Relaxed point defects in LiZn6Al17Te32 (P2)

Each is one defect in a periodic cell, named by the atoms that it adds and removes. Nearby atoms may have rearranged, and its site needn't be the most stable one. Unless it was free, the lattice is the bulk crystal's, which may come from another functional.

Te in place of one Li atom (Al17Te33Zn6, charge -1), loosely relaxed in r2SCAN:
56
Lattice="0 11.9116 0 0.0002 0 12.1069 12.1139 0 0.0002" pbc="T T T"
Al 2.843 2.717 0.111
Te 1.44 0.385 0.435
Te 1.465 7.532 1.431
Te 7.599 7.524 1.384
Te 10.446 10.334 1.41
Te 4.605 4.32 1.497
Te 10.544 4.405 1.499
Te 4.486 10.371 1.518
Te 7.49 1.542 1.55
Te 1.401 2.437 2.452
Al 2.845 0.198 2.82
Zn 3.087 5.989 2.876
Al 9.039 11.814 2.937
Zn 8.998 5.963 2.991
Al 6.105 8.967 3.003
Al 11.945 8.955 2.974
Te 4.601 1.49 4.451
Te 10.531 1.567 4.495
Te 7.453 4.37 4.48
Te 4.513 7.517 4.532
Te 1.532 10.391 4.499
Te 10.49 7.478 4.607
Te 7.695 10.309 4.617
Te 1.573 4.605 4.666
Al 12.09 0.013 5.994
Al 3.118 2.953 6.03
Al 6.011 5.937 6.037
Zn 6.062 11.865 5.989
Al 8.995 2.998 6.118
Al 11.999 5.964 6.121
Te 4.504 10.276 7.418
Te 1.533 7.47 7.475
Te 7.596 7.482 7.481
Te 10.513 10.389 7.486
Te 1.487 1.524 7.596
Te 7.413 1.55 7.615
Te 10.672 4.311 7.67
Te 4.635 4.362 7.664
Al 0.009 8.914 9.025
Al 3.117 11.808 9.021
Al 9.001 0.066 9.087
Zn 2.973 5.893 9.13
Zn 9.073 5.927 9.081
Al 6.028 8.893 9.064
Te 10.577 1.477 10.499
Te 4.591 1.573 10.45
Te 7.474 4.377 10.507
Te 1.781 10.101 10.454
Te 1.405 4.306 10.596
Te 10.539 7.532 10.619
Te 7.637 10.29 10.608
Te 4.491 7.466 10.66
Al 9.052 2.898 12.004
Zn 6.015 11.878 12.046
Al 6.048 5.899 12.096
Al 12.068 5.923 12.079

Te in place of one Li atom (Al17Te33Zn6, charge -3), loosely relaxed in r2SCAN:
56
Lattice="0 11.9116 0 0.0002 0 12.1069 12.1139 0 0.0002" pbc="T T T"
Zn 6.061 0.004 0.048
Al 2.845 2.731 0.072
Te 1.402 0.363 0.295
Te 1.474 7.506 1.366
Te 7.591 7.542 1.395
Te 10.401 10.342 1.408
Te 4.587 4.384 1.47
Te 10.564 4.377 1.515
Te 4.487 10.375 1.459
Te 7.557 1.559 1.641
Te 1.415 2.409 2.349
Al 2.803 0.148 2.71
Zn 3.072 6.02 2.905
Al 12.006 8.989 2.89
Zn 9.025 5.965 2.979
Al 6.082 8.999 2.997
Al 9.184 11.88 3.06
Te 1.671 10.291 4.289
Te 4.536 1.502 4.417
Te 7.538 4.339 4.477
Te 4.556 7.502 4.546
Te 10.519 7.529 4.547
Te 1.528 4.599 4.62
Te 7.657 10.348 4.592
Te 10.733 1.309 4.748
Zn 6.045 0.021 5.955
Al 3.095 2.982 6.027
Al 6.076 5.906 6.023
Al 9.119 2.882 6.054
Al 11.994 5.991 6.083
Al 0.449 11.246 6.668
Te 4.482 10.358 7.402
Te 1.446 7.538 7.471
Te 7.572 7.506 7.476
Te 7.389 1.611 7.588
Te 4.621 4.412 7.613
Te 10.651 4.357 7.64
Te 10.053 10.194 7.6
Te 1.576 1.745 7.724
Al 3.136 0.045 9.013
Al 5.996 8.95 9.039
Al 11.952 9.024 8.956
Al 8.858 0.033 9.113
Zn 2.922 5.919 9.059
Zn 9.055 5.958 9.079
Te 1.739 10.15 10.321
Te 10.483 1.497 10.439
Te 4.672 1.605 10.538
Te 7.469 4.4 10.523
Te 1.401 4.307 10.552
Te 4.462 7.482 10.607
Te 10.541 7.5 10.642
Te 7.547 10.3 10.679
Al 9.037 2.907 12.027
Al 6.031 5.948 12.079
Al 12.073 5.89 12.063

Te in place of one Li atom (Al17Te33Zn6, charge +2, atomic moments summing to 0.6 μB), relaxed in r2SCAN:
56
Lattice="0 11.9116 0 0.0002 0 12.1069 12.1139 0 0.0002" pbc="T T T"
Te 0.404 11.504 0.398
Te 1.514 7.565 1.429
Te 7.596 7.552 1.457
Te 4.431 10.387 1.467
Te 7.496 1.595 1.553
Te 4.659 4.421 1.582
Te 10.666 4.409 1.559
Te 10.227 10.131 1.593
Te 1.564 1.877 1.828
Zn 3.031 5.999 2.981
Zn 9.055 5.961 3.024
Al 6.013 8.95 3.036
Al 8.941 0.01 3.063
Al 3.095 0.082 3.068
Al 12.026 8.835 3.084
Te 1.46 4.389 4.44
Te 4.658 1.6 4.496
Te 10.598 1.58 4.455
Te 7.475 4.394 4.475
Te 4.458 7.532 4.609
Te 7.628 10.304 4.637
Te 1.548 10.367 4.569
Te 10.507 7.453 4.688
Al 12.088 0.021 6.023
Al 3.072 3.038 6.01
Al 12.105 5.871 6.047
Al 6.032 5.957 6.046
Zn 6.079 0.002 6.061
Al 9.04 3.039 6.088
Te 1.577 7.474 7.394
Te 7.609 7.531 7.466
Te 4.497 10.338 7.463
Te 10.515 10.393 7.499
Te 1.454 1.587 7.585
Te 7.491 1.597 7.638
Te 4.636 4.372 7.647
Te 10.689 4.337 7.665
Al 3.082 0.006 8.982
Zn 9.055 5.957 9.046
Al 12.106 8.834 8.958
Al 9.033 0.063 9.101
Zn 3.035 5.972 9.052
Al 6.07 8.941 9.067
Te 1.856 10.05 10.371
Te 4.535 1.577 10.515
Te 10.646 1.624 10.468
Te 1.431 4.431 10.529
Te 7.493 4.397 10.521
Te 4.528 7.505 10.647
Te 10.529 7.552 10.613
Te 7.661 10.341 10.653
Zn 6.041 0.005 12.079
Al 9.084 3.008 12.083
Al 3.062 3.098 12.083
Al 6.088 5.964 12.094
Al 12.081 5.982 12.082

Te in place of one Zn atom (Al17LiTe33Zn5, charge +2), loosely relaxed in r2SCAN:
56
Lattice="0 11.9116 0 0.0002 0 12.1069 12.1139 0 0.0002" pbc="T T T"
Al 0.014 5.995 0.003
Te 6.068 11.839 0.023
Al 2.993 3.073 0.116
Te 7.6 7.563 1.416
Te 1.525 7.567 1.501
Te 10.464 10.337 1.479
Te 1.468 1.603 1.589
Te 4.665 4.426 1.603
Te 10.71 4.421 1.577
Te 4.185 10.158 1.601
Te 7.608 1.826 1.793
Zn 3 5.952 3.032
Zn 9.099 6.004 2.985
Al 2.938 0.098 3.083
Al 6.052 8.866 3.081
Al 11.992 8.948 3.052
Al 9.099 11.847 3.053
Te 4.594 1.587 4.455
Te 10.668 1.566 4.485
Te 1.402 4.382 4.459
Te 7.565 4.359 4.457
Te 1.575 10.319 4.644
Te 7.616 10.336 4.607
Te 4.488 7.456 4.651
Te 10.506 7.51 4.656
Zn 6.055 0.023 6.015
Al 3.012 3.012 6.001
Al 6.069 5.859 6.043
Al 12.093 5.931 6.048
Al 9.12 3.014 6.104
Al 0.01 11.909 6.061
Te 1.575 7.497 7.438
Te 7.642 7.454 7.43
Te 4.513 10.348 7.467
Te 10.552 10.355 7.494
Te 1.467 1.569 7.641
Te 7.496 1.587 7.597
Te 4.596 4.33 7.648
Te 10.738 4.352 7.674
Al 9.122 0.109 9.015
Al 6.044 8.838 8.978
Al 2.998 11.781 9.035
Zn 9.103 5.935 9.059
Zn 3.024 5.985 9.074
Al 0.097 8.925 9.059
Te 4.531 1.676 10.418
Te 7.865 10.132 10.436
Te 10.59 1.593 10.524
Te 7.48 4.426 10.538
Te 1.464 4.416 10.554
Te 10.581 7.54 10.611
Te 1.647 10.29 10.632
Te 4.495 7.553 10.652
Al 9.128 3.076 12.056
Al 6.049 5.986 12.093
Li 0.003 11.89 12.092

Te in place of one Zn atom (Al17LiTe33Zn5, charge +1, atomic moments summing to 0.6 μB), relaxed in r2SCAN:
56
Lattice="0 11.9116 0 0.0002 0 12.1069 12.1139 0 0.0002" pbc="T T T"
Al 3.036 2.993 0.005
Te 6.463 11.493 0.379
Te 7.568 7.581 1.417
Te 1.513 7.549 1.485
Te 10.446 10.346 1.48
Te 1.459 1.64 1.566
Te 4.629 4.419 1.557
Te 10.683 4.429 1.565
Te 4.182 10.182 1.635
Te 7.629 1.816 1.833
Zn 3.005 5.947 3.018
Zn 9.081 6.024 2.974
Al 11.993 8.95 3.027
Al 2.92 0.133 3.057
Al 6.004 8.873 3.098
Al 9.109 11.867 3.078
Te 7.551 4.378 4.445
Te 4.571 1.603 4.458
Te 10.688 1.573 4.497
Te 1.398 4.392 4.463
Te 10.509 7.52 4.64
Te 1.568 10.336 4.613
Te 7.59 10.351 4.609
Te 4.467 7.443 4.667
Zn 6.024 0.032 6.029
Al 3.002 3.025 6.018
Al 6.05 5.857 6.042
Al 12.088 5.942 6.046
Al 0.025 0.004 6.059
Al 9.112 3.029 6.081
Te 1.571 7.511 7.427
Te 7.617 7.456 7.421
Te 4.465 10.376 7.468
Te 10.561 10.373 7.486
Te 1.459 1.568 7.634
Te 7.489 1.611 7.582
Te 4.597 4.339 7.654
Te 10.719 4.366 7.662
Al 9.104 0.124 8.994
Al 6.027 8.88 8.95
Zn 3.016 5.99 9.069
Zn 9.093 5.955 9.065
Al 0.088 8.927 9.063
Al 3.021 11.857 9.099
Te 7.924 10.089 10.336
Te 4.561 1.609 10.448
Te 10.574 1.597 10.521
Te 1.464 4.409 10.535
Te 7.469 4.438 10.535
Te 10.601 7.519 10.623
Te 4.495 7.571 10.63
Te 1.626 10.307 10.622
Al 9.1 3.068 12.056
Al 0.025 5.965 12.089
Al 6.028 5.994 12.087
Li 12.11 11.895 12.099

Te in place of one Al atom (Al16LiTe33Zn6, charge +1), relaxed in r2SCAN:
56
Lattice="0 11.9116 0 0.0002 0 12.1069 12.1139 0 0.0002" pbc="T T T"
Al 6.093 6.027 0.002
Te 3.053 2.91 0.07
Al 12.04 6.011 0.05
Te 7.64 7.582 1.442
Te 1.527 7.565 1.453
Te 10.493 10.319 1.479
Te 4.435 10.399 1.469
Te 7.507 1.555 1.572
Te 10.646 4.383 1.576
Te 4.776 4.567 1.785
Te 1.23 1.544 1.857
Zn 9.074 5.984 3.026
Al 12.017 8.932 3.039
Al 6.051 8.983 3.018
Al 9.045 11.836 2.984
Al 3.005 0.037 3.069
Zn 2.971 6.047 3.078
Te 10.619 1.543 4.476
Te 4.602 1.58 4.466
Te 1.422 4.414 4.492
Te 7.511 4.389 4.493
Te 4.512 7.554 4.621
Te 1.581 10.299 4.648
Te 7.66 10.32 4.619
Te 10.525 7.508 4.651
Al 3.039 3.014 6.016
Zn 6.056 11.888 6.017
Al 9.081 3 6.101
Al 12.081 5.938 6.068
Al 6.057 5.953 6.052
Al 12.106 11.905 6.053
Te 4.512 10.24 7.408
Te 1.554 7.496 7.475
Te 7.629 7.497 7.494
Te 10.536 10.367 7.528
Te 1.492 1.531 7.615
Te 7.5 1.548 7.601
Te 4.634 4.37 7.63
Te 10.715 4.35 7.67
Al 3.082 11.747 8.99
Al 9.057 0.054 9.112
Zn 9.08 5.934 9.079
Zn 3.083 6.001 9.056
Al 6.074 8.917 9.07
Al 0.08 8.951 9.093
Te 4.806 1.408 10.182
Te 10.6 1.601 10.492
Te 1.326 4.486 10.466
Te 7.465 4.415 10.56
Te 10.554 7.546 10.625
Te 1.676 10.311 10.616
Te 7.708 10.275 10.64
Te 4.487 7.55 10.685
Zn 6.09 11.877 12.048
Al 9.065 2.969 12.074
Li 12.111 11.883 12.076

Li in place of one Te atom (Al17Li2Te31Zn6, charge +1), relaxed in r2SCAN:
56
Lattice="0 11.9116 0 0.0002 0 12.1069 12.1139 0 0.0002" pbc="T T T"
Al 6.045 5.97 0.008
Zn 6.065 0.037 0.124
Al 9.151 2.893 0.07
Al 3.035 3.034 0.103
Al 12.108 6.005 0.095
Li 9.325 9.195 0.21
Te 7.598 7.513 1.549
Te 4.464 10.354 1.536
Te 10.708 4.377 1.628
Te 4.565 4.534 1.643
Te 1.25 7.781 1.57
Te 7.922 1.174 1.686
Te 1.471 1.637 1.661
Al 3.013 0.073 3.037
Zn 2.872 6.143 3.023
Zn 9.121 5.917 3.094
Al 6.045 8.981 3.124
Al 11.608 9.301 3.093
Al 9.544 11.337 3.065
Te 10.703 1.456 4.489
Te 4.609 1.592 4.459
Te 7.49 4.335 4.462
Te 1.418 4.432 4.484
Te 1.514 10.355 4.591
Te 4.477 7.54 4.654
Te 10.453 7.525 4.713
Te 7.699 10.264 4.692
Zn 6.101 0.036 6.003
Al 9.1 2.978 6.043
Al 3.065 3.053 6.018
Al 6.046 5.916 6.041
Al 0.093 0.053 6.136
Al 12.098 5.973 6.057
Te 1.592 7.518 7.458
Te 7.613 7.457 7.526
Te 4.516 10.39 7.488
Te 10.588 10.396 7.548
Te 7.508 1.609 7.603
Te 10.71 4.351 7.623
Te 1.556 1.604 7.696
Te 4.637 4.375 7.667
Al 6.031 8.896 9.043
Al 9.085 0.115 9.06
Zn 9.025 5.837 9.081
Zn 3.029 5.977 9.098
Al 0.125 8.953 9.072
Al 3.122 11.868 9.154
Te 10.631 1.636 10.449
Te 4.612 1.603 10.619
Te 1.46 4.465 10.639
Te 10.6 7.488 10.582
Te 1.711 10.26 10.649
Te 7.586 10.429 10.558
Te 7.508 4.341 10.676
Te 4.503 7.545 10.692
Li 0.265 0.211 11.866

Li in place of one Te atom (Al17Li2Te31Zn6, charge +3), relaxed in r2SCAN:
56
Lattice="0 11.9116 0 0.0002 0 12.1069 12.1139 0 0.0002" pbc="T T T"
Al 0.031 5.89 0.033
Al 3.042 3.001 0.085
Li 9.242 9.09 0.087
Te 1.632 7.537 1.397
Te 7.449 1.613 1.475
Te 4.452 10.345 1.495
Te 4.697 4.391 1.612
Te 10.712 4.358 1.618
Te 7.6 7.501 1.566
Te 1.491 1.651 1.701
Al 3.095 0.108 2.998
Zn 3.094 5.915 3.04
Zn 9.137 5.906 3.061
Al 6.018 8.979 3.087
Al 8.547 0.416 3.418
Al 0.464 8.433 3.465
Te 4.645 1.59 4.5
Te 10.617 1.611 4.479
Te 1.433 4.397 4.496
Te 7.523 4.404 4.517
Te 4.479 7.527 4.641
Te 10.56 7.494 4.697
Te 7.688 10.295 4.695
Te 1.639 10.415 4.65
Al 3.054 3.013 6.039
Zn 6.037 0.031 6.125
Al 6.03 5.937 6.082
Al 12.07 11.908 6.089
Al 9.089 3.095 6.162
Al 0.04 5.893 6.152
Te 1.622 7.507 7.469
Te 7.615 7.522 7.483
Te 4.481 10.341 7.497
Te 10.523 10.357 7.547
Te 1.46 1.55 7.62
Te 7.499 1.63 7.64
Te 4.637 4.352 7.666
Te 10.749 4.353 7.74
Zn 9.049 5.937 9.047
Al 9.077 0.126 9.073
Zn 3.064 5.957 9.105
Al 6.034 8.908 9.059
Al 0.134 8.957 9.057
Al 3.04 11.843 9.098
Te 4.529 1.612 10.494
Te 10.598 1.589 10.535
Te 1.485 4.389 10.576
Te 7.491 4.425 10.553
Te 10.662 7.47 10.594
Te 1.699 10.248 10.648
Te 7.571 10.453 10.572
Te 4.513 7.542 10.69
Li 0.34 0.251 11.864
Zn 5.908 0.014 12.064
Al 9.119 3.046 12.073
Al 6.057 5.967 12.101

Li in place of one Te atom (Al17Li2Te31Zn6, charge -1), relaxed in r2SCAN:
56
Lattice="0 11.9116 0 0.0002 0 12.1069 12.1139 0 0.0002" pbc="T T T"
Al 6.068 6.04 0.025
Al 3.072 3.004 0.053
Al 9.106 3.07 0.087
Te 1.606 7.56 1.427
Te 7.657 7.626 1.424
Te 4.576 10.43 1.439
Te 10.743 4.556 1.532
Te 10.539 10.328 1.516
Te 1.521 1.608 1.585
Te 4.694 4.424 1.595
Te 7.636 1.591 1.722
Al 3.029 0.021 3.002
Zn 3.002 5.932 3.013
Zn 9.128 6.067 2.993
Al 6.056 8.959 3.021
Al 0.133 9.068 3.02
Al 9.222 11.87 3.113
Te 1.375 4.323 4.446
Te 4.539 1.619 4.5
Te 7.636 4.415 4.463
Te 4.53 7.497 4.59
Te 10.705 7.543 4.604
Te 1.691 10.38 4.591
Te 7.574 10.434 4.64
Te 10.748 1.128 4.977
Al 6.05 5.871 5.994
Zn 6.015 0.153 6.124
Al 2.87 2.888 6.074
Al 9.145 2.954 6.095
Al 0.072 5.91 6.078
Li 9.356 9.156 6.377
Te 1.698 7.484 7.367
Al 11.296 11.533 7.413
Te 4.521 10.394 7.53
Te 4.561 4.338 7.585
Te 7.565 7.43 7.584
Te 7.415 1.778 7.669
Te 10.75 4.372 7.662
Te 1.383 1.423 7.801
Al 0.116 9.222 8.596
Al 9.225 0.289 8.904
Zn 3.076 6.009 9.075
Al 6.118 9.055 9.131
Zn 9.199 5.953 9.154
Al 3.08 11.871 9.191
Te 10.71 7.701 10.402
Te 1.583 10.266 10.536
Te 7.849 10.466 10.523
Te 4.648 1.589 10.568
Te 10.598 1.733 10.607
Te 1.527 4.448 10.55
Te 7.53 4.477 10.619
Te 4.537 7.604 10.664
Al 0.043 6.103 11.98
Li 0.024 0.011 12.058
Zn 6.245 0.046 12.105

Li in place of one Te atom (Al17Li2Te31Zn6, charge -3), loosely relaxed in r2SCAN:
56
Lattice="0 11.9116 0 0.0002 0 12.1069 12.1139 0 0.0002" pbc="T T T"
Al 6.08 6.025 0.024
Al 3.061 3.005 0.052
Te 1.533 7.55 1.454
Te 7.664 7.58 1.476
Te 4.555 10.387 1.518
Te 10.52 10.361 1.532
Te 1.55 1.604 1.62
Te 7.543 1.571 1.609
Te 10.707 4.341 1.619
Te 4.672 4.447 1.603
Al 3.055 0.042 3.044
Zn 3.027 6.015 3.028
Zn 9.142 5.989 3.03
Al 9.157 0.044 3.056
Al 0.047 9.042 3.056
Al 6.119 8.978 3.088
Te 4.636 1.598 4.494
Te 10.686 1.568 4.54
Te 1.484 4.405 4.499
Te 7.556 4.458 4.525
Te 4.535 7.56 4.649
Te 1.633 10.413 4.606
Te 10.652 7.545 4.668
Te 7.683 10.434 4.68
Al 3.053 2.985 6.074
Al 9.095 2.972 6.093
Al 0.096 5.953 6.131
Al 6.086 5.976 6.083
Zn 6.097 0.136 6.164
Al 11.696 11.483 6.63
Li 9.671 9.542 6.842
Te 1.575 7.525 7.519
Te 4.513 10.411 7.539
Te 1.473 1.564 7.617
Te 10.712 4.385 7.646
Te 7.616 7.53 7.617
Te 7.574 1.62 7.715
Te 4.688 4.369 7.654
Al 11.764 9.361 8.59
Al 9.471 11.663 8.71
Zn 3.013 5.975 9.046
Al 2.98 11.909 9.111
Zn 9.193 5.968 9.198
Al 6.059 9.037 9.181
Te 1.452 10.321 10.41
Te 10.61 1.546 10.464
Te 4.579 1.567 10.548
Te 1.487 4.409 10.594
Te 7.532 4.435 10.625
Te 10.656 7.569 10.62
Te 7.714 10.394 10.618
Te 4.484 7.549 10.685
Li 0.049 0.018 12.071
Al 9.144 2.913 12.08
Al 12.06 5.972 12.101
Zn 6.134 11.91 12.061

Li in place of one Te atom (Al17Li2Te31Zn6, charge +2, atomic moments summing to 0.4 μB), relaxed in r2SCAN:
56
Lattice="0 11.9116 0 0.0002 0 12.1069 12.1139 0 0.0002" pbc="T T T"
Al 3.043 3 0.043
Al 0.063 5.919 0.038
Li 9.231 9.07 0.116
Te 1.607 7.55 1.383
Te 7.47 1.601 1.463
Te 4.43 10.376 1.511
Te 4.701 4.368 1.579
Te 10.709 4.376 1.594
Te 7.582 7.487 1.56
Te 1.504 1.667 1.672
Zn 3.056 5.924 2.946
Al 3.062 0.129 3.048
Zn 9.155 5.919 3.078
Al 6.005 8.985 3.069
Al 8.544 0.433 3.44
Al 0.868 7.985 3.87
Te 4.656 1.632 4.496
Te 10.612 1.639 4.482
Te 1.428 4.387 4.488
Te 7.514 4.403 4.505
Te 4.471 7.515 4.603
Te 1.619 10.48 4.644
Te 10.521 7.519 4.669
Te 7.669 10.299 4.692
Al 3.054 3.034 6.044
Al 0.004 0.033 6.076
Zn 6.005 0.031 6.12
Al 12.087 5.931 6.087
Al 6.03 5.955 6.062
Al 9.075 3.105 6.161
Te 1.58 7.511 7.454
Te 7.615 7.54 7.472
Te 4.469 10.329 7.497
Te 10.539 10.386 7.523
Te 7.49 1.621 7.637
Te 1.461 1.602 7.651
Te 4.636 4.389 7.661
Te 10.739 4.359 7.729
Zn 9.057 5.949 9.033
Al 0.117 8.969 9.048
Al 9.084 0.123 9.064
Zn 3.034 5.978 9.093
Al 6.03 8.908 9.059
Al 3.032 11.855 9.085
Te 4.549 1.599 10.479
Te 7.5 4.43 10.539
Te 10.608 1.558 10.556
Te 1.47 4.389 10.551
Te 10.656 7.479 10.587
Te 1.686 10.263 10.635
Te 7.577 10.448 10.572
Te 4.499 7.549 10.686
Li 0.281 0.17 11.956
Zn 5.906 0.007 12.075
Al 9.13 3.051 12.065
Al 6.045 5.961 12.084

Li in place of one Te atom (Al17Li2Te31Zn6, charge -2, atomic moments summing to 0.4 μB), relaxed in r2SCAN:
56
Lattice="0 11.9116 0 0.0002 0 12.1069 12.1139 0 0.0002" pbc="T T T"
Zn 6.183 0.032 -0.001
Al 3.067 2.995 0.05
Al 6.064 6.043 0.019
Al 9.112 3.02 0.058
Te 1.581 7.558 1.429
Te 7.656 7.609 1.439
Te 10.528 10.342 1.515
Te 4.558 10.42 1.479
Te 1.523 1.593 1.585
Te 4.681 4.439 1.589
Te 10.74 4.454 1.582
Te 7.611 1.577 1.69
Al 3.024 0.032 3.04
Zn 3.01 5.966 3.016
Zn 9.139 6.032 2.994
Al 6.083 8.975 3.044
Al 0.112 9.071 3.026
Al 9.208 11.896 3.107
Te 4.609 1.62 4.466
Te 1.459 4.337 4.459
Te 7.619 4.435 4.485
Te 4.544 7.528 4.601
Te 10.696 7.529 4.607
Te 1.66 10.391 4.603
Te 7.634 10.405 4.664
Te 10.715 1.191 4.915
Al 6.109 5.957 6.021
Zn 6.052 0.134 6.108
Al 9.125 2.945 6.094
Al 3.045 2.983 6.09
Al 0.088 5.898 6.066
Li 9.502 9.226 6.532
Te 1.667 7.477 7.391
Al 11.332 11.498 7.394
Te 4.517 10.411 7.521
Te 4.681 4.426 7.624
Te 10.731 4.377 7.645
Te 7.61 7.492 7.61
Te 1.499 1.573 7.658
Te 7.423 1.742 7.683
Al 12.038 9.165 8.525
Al 9.209 0.142 8.856
Al 3.011 0.018 9.105
Zn 3.059 6.003 9.079
Al 6.085 9.064 9.139
Zn 9.194 5.943 9.178
Te 1.468 10.311 10.398
Te 10.568 1.678 10.545
Te 10.704 7.619 10.492
Te 4.614 1.564 10.563
Te 1.512 4.423 10.56
Te 7.519 4.46 10.625
Te 7.784 10.438 10.571
Te 4.512 7.607 10.675
Li 0.014 0.015 12.039
Al 0.019 6.032 12.039

Zn in place of one Te atom (Al17LiTe31Zn7, charge +2), loosely relaxed in r2SCAN:
56
Lattice="0 11.9116 0 0.0002 0 12.1069 12.1139 0 0.0002" pbc="T T T"
Zn 6.004 0.038 0.034
Al 0.027 5.928 0.046
Al 3.057 3.038 0.053
Zn 9.657 9.301 0.897
Te 1.472 7.605 1.44
Te 4.452 10.36 1.5
Te 7.645 1.458 1.592
Te 1.485 1.69 1.636
Te 10.697 4.37 1.618
Te 4.656 4.465 1.613
Te 7.612 7.522 1.561
Al 11.744 8.945 2.803
Al 2.994 0.082 2.986
Zn 2.985 6.015 3.034
Al 9.068 11.687 2.989
Zn 9.103 5.881 3.105
Al 5.992 8.978 3.111
Te 10.629 1.47 4.423
Te 1.36 10.331 4.372
Te 4.587 1.546 4.476
Te 1.415 4.42 4.48
Te 7.465 4.352 4.505
Te 10.471 7.543 4.63
Te 4.451 7.541 4.663
Te 7.674 10.262 4.673
Al 3.044 3.031 6.016
Al 0.011 6.008 6.035
Al 12.112 11.882 6.036
Zn 6.084 0.043 6.056
Al 9.085 3.008 6.082
Al 6.036 5.951 6.079
Te 7.635 7.516 7.527
Te 1.545 7.569 7.497
Te 1.497 1.51 7.595
Te 7.523 1.592 7.641
Te 10.738 4.409 7.622
Te 4.604 10.355 7.573
Te 10.538 10.373 7.564
Te 4.614 4.381 7.662
Al 9.11 0.11 9.123
Zn 9.051 5.924 9.086
Zn 3.032 6.01 9.076
Al 0.087 8.994 9.135
Al 3.085 11.85 9.115
Al 6.144 8.927 9.166
Te 4.59 1.603 10.53
Te 10.646 1.686 10.455
Te 1.473 4.428 10.554
Te 7.503 4.391 10.582
Te 4.515 7.566 10.698
Te 1.709 10.285 10.674
Te 10.566 7.587 10.756
Te 7.767 10.388 10.782
Li 0.243 0.231 11.885
Al 9.136 2.99 12.103
Al 6.054 5.973 12.073

Zn in place of one Te atom (Al17LiTe31Zn7, charge -2), relaxed in r2SCAN:
56
Lattice="0 11.9116 0 0.0002 0 12.1069 12.1139 0 0.0002" pbc="T T T"
Al 3.026 2.966 0.028
Al 6.049 5.99 0.017
Te 1.515 7.513 1.441
Te 7.624 7.556 1.455
Te 4.484 10.346 1.502
Te 10.483 10.335 1.484
Te 1.479 1.574 1.57
Te 7.481 1.561 1.592
Te 4.635 4.401 1.577
Te 10.662 4.361 1.605
Al 3.031 0.061 2.979
Zn 3.024 5.98 3.013
Zn 9.121 6.011 3.038
Al 12.075 8.967 3.011
Al 9.068 11.892 3
Al 6.1 8.981 3.07
Te 4.605 1.581 4.446
Te 10.62 1.64 4.383
Te 1.456 4.381 4.466
Te 7.522 4.455 4.504
Te 1.626 10.364 4.535
Te 4.521 7.532 4.614
Te 10.597 7.552 4.68
Te 7.689 10.371 4.671
Al 3.045 2.983 6.034
Al 11.909 11.736 6.032
Zn 6.06 0.057 6.065
Al 9.063 2.982 6.072
Al 0.032 5.918 6.071
Al 6.074 5.981 6.093
Te 1.452 1.512 7.535
Te 1.615 7.429 7.476
Te 4.49 10.361 7.493
Te 7.424 1.668 7.628
Te 4.647 4.361 7.631
Te 10.694 4.354 7.633
Te 7.625 7.552 7.561
Zn 10.661 10.538 7.725
Al 12.041 8.95 8.883
Al 9.033 11.845 8.925
Zn 3.018 5.909 9.081
Zn 9.118 5.949 9.128
Al 6.029 8.977 9.132
Al 2.959 11.832 9.072
Te 4.526 1.551 10.489
Te 10.502 1.568 10.464
Te 1.597 10.235 10.545
Te 1.442 4.352 10.565
Te 7.483 4.423 10.59
Te 4.466 7.508 10.669
Te 10.604 7.495 10.655
Te 7.597 10.366 10.678
Li 12.106 11.885 11.997
Zn 6.009 0.004 12.081
Al 9.078 2.947 12.094
Al 12.072 5.914 12.104

Zn in place of one Te atom (Al17LiTe31Zn7, charge -4), relaxed in r2SCAN:
56
Lattice="0 11.9116 0 0.0002 0 12.1069 12.1139 0 0.0002" pbc="T T T"
Al 3.056 2.975 0.031
Al 6.043 5.974 0.027
Zn 6.157 0.039 0.124
Al 9.092 2.889 0.121
Te 10.561 10.163 1.196
Te 1.599 7.44 1.439
Te 7.551 7.575 1.475
Te 4.439 10.387 1.477
Te 1.47 1.615 1.561
Te 4.672 4.365 1.6
Te 10.675 4.437 1.597
Te 7.754 1.351 1.8
Al 12.107 8.985 2.89
Al 2.981 0.068 2.998
Zn 9.088 6.031 3.039
Zn 3.036 5.901 3.071
Al 5.973 8.978 3.082
Al 9.538 11.531 3.184
Te 4.568 1.583 4.472
Te 10.75 1.989 4.454
Te 1.476 4.358 4.534
Te 7.5 4.488 4.528
Te 1.489 10.431 4.502
Te 4.442 7.521 4.639
Te 10.618 7.558 4.605
Te 7.571 10.26 4.644
Al 11.034 11.313 5.261
Zn 6.092 0.042 6.025
Al 3.007 2.916 6.149
Al 9.093 3.034 6.085
Al 0.015 5.941 6.068
Al 6.056 6.011 6.103
Te 1.598 7.466 7.479
Te 4.513 10.4 7.518
Te 1.477 1.468 7.636
Te 7.441 1.673 7.606
Te 4.668 4.367 7.647
Te 7.634 7.545 7.596
Zn 10.722 10.668 7.581
Te 10.677 4.423 7.673
Al 12.079 9.115 8.858
Al 9.123 11.893 8.93
Zn 3.02 5.923 9.044
Al 3.031 0.007 9.116
Al 6.049 9.009 9.133
Zn 9.131 5.951 9.189
Te 10.522 1.639 10.501
Te 4.639 1.553 10.599
Te 1.473 4.358 10.552
Te 10.662 7.54 10.6
Te 1.696 10.254 10.57
Te 7.529 4.397 10.679
Te 4.49 7.502 10.655
Te 7.628 10.395 10.664
Li 0.047 11.902 11.95
Al 12.108 5.947 12.072
